Computed properties of Cd3Al3Bi3SeS2 (Cm)

Cd3Al3Bi3SeS2 was modelled from CdGaSbSe (R3m; itself a constructed crystal) by replacing 66.7% of the Se by S in an ordered pattern, then replacing Sb by Bi, then replacing Ga by Al.

How was it computed?
The DFT code relaxed the cell in r2SCAN, with the DFT code's soft PAW datasets, plane waves to 500 eV, Gaussian smearing of 0.1 eV. A copy was also relaxed with the hybrid HSE06 and PBEsol.

Computing times, on virtual CPUs of a shared AMD EPYC server
Method | k-points | One run
r2SCAN | 5×5×5 | 4.7 min on 2 CPUs
PBEsol | 5×5×5 | 3 min on 1 CPU
r2SCAN+D4+SOC | 5×5×5 | 6.7 min on 6 CPUs
HSE06 | 5×5×5 | 2.5 min on 8 CPUs
One run is the wall time to compute the 12-atom cell from scratch, at fixed geometry with those k-points, plus any analysis of its bands, orbitals and charges, which differs between methods.

Spin-orbit coupling is left out of the properties listed below, though the crystal holds Bi. The formation energy's elemental references include the S8 molecule.

Where are the atoms?
data_Cd3Al3Bi3SeS2
_symmetry_space_group_name_H-M 'Cm'
_symmetry_Int_Tables_number 8
_cell_length_a 7.591
_cell_length_b 13.15
_cell_length_c 7.47
_cell_angle_alpha 90
_cell_angle_beta 109.78
_cell_angle_gamma 90
loop_
_atom_site_label
_atom_site_fract_x
_atom_site_fract_y
_atom_site_fract_z
Al1 0.1561 0.3334 0.4688
Al2 0.1604 0 0.4809
S1 0.0472 0.334 0.1422
Se1 0.046 0 0.1364
Cd1 0.1758 0.1724 0.014
Cd2 0.6626 0 0.0138
Bi1 0.0354 0.1681 0.6088
Bi2 0.5378 0 0.609

What does the calculation predict?
Property | r2SCAN | HSE06 | PBEsol
Band gap (eV) | 0.00 | 0.25 | 0.00
Formation energy (eV/atom) | −0.437 | −0.438 | −0.286
Volume per atom (Å³) | 29.24 | 29.21 | 28.72
Bulk modulus (GPa) | n/a | n/a | 47
Shear modulus (GPa) | n/a | n/a | 19
Debye temperature from elasticity (K) | n/a | n/a | 199

It has no band gap in r2SCAN.

What is known of its stability?
At 0 K, r2SCAN finds no imaginary vibration at the zone centre.